Relaxed crystal structures

Hf36O (P3m1), no spin, relaxed in r2SCAN:
{"group": "P3m1", "cell": {"a": 9.663, "c": 10.056}, "sites": [["Hf", "1a", 0, 0, 0.9939], ["Hf", "1b", "1/3", "2/3", -0.0085], ["Hf", "1c", "2/3", "1/3", -0.012], ["Hf", "6e", 0.3334, 0.0002, -0.0182], ["Hf", "3d", 0.1219, 0.8781, 0.2346], ["Hf", "3d", 0.449, 0.551, 0.2348], ["Hf", "3d", 0.7803, 0.2197, 0.234], ["Hf", "1a", 0, 0, 0.4843], ["Hf", "1b", "1/3", "2/3", 0.4791], ["Hf", "1c", "2/3", "1/3", 0.4803], ["Hf", "6e", 0.333, -0.0001, 0.4876], ["Hf", "3d", 0.1077, 0.8923, 0.7345], ["Hf", "3d", 0.4416, 0.5584, 0.7348], ["Hf", "3d", 0.775, 0.225, 0.7339], ["O", "1a", 0, 0, 0.221]]}
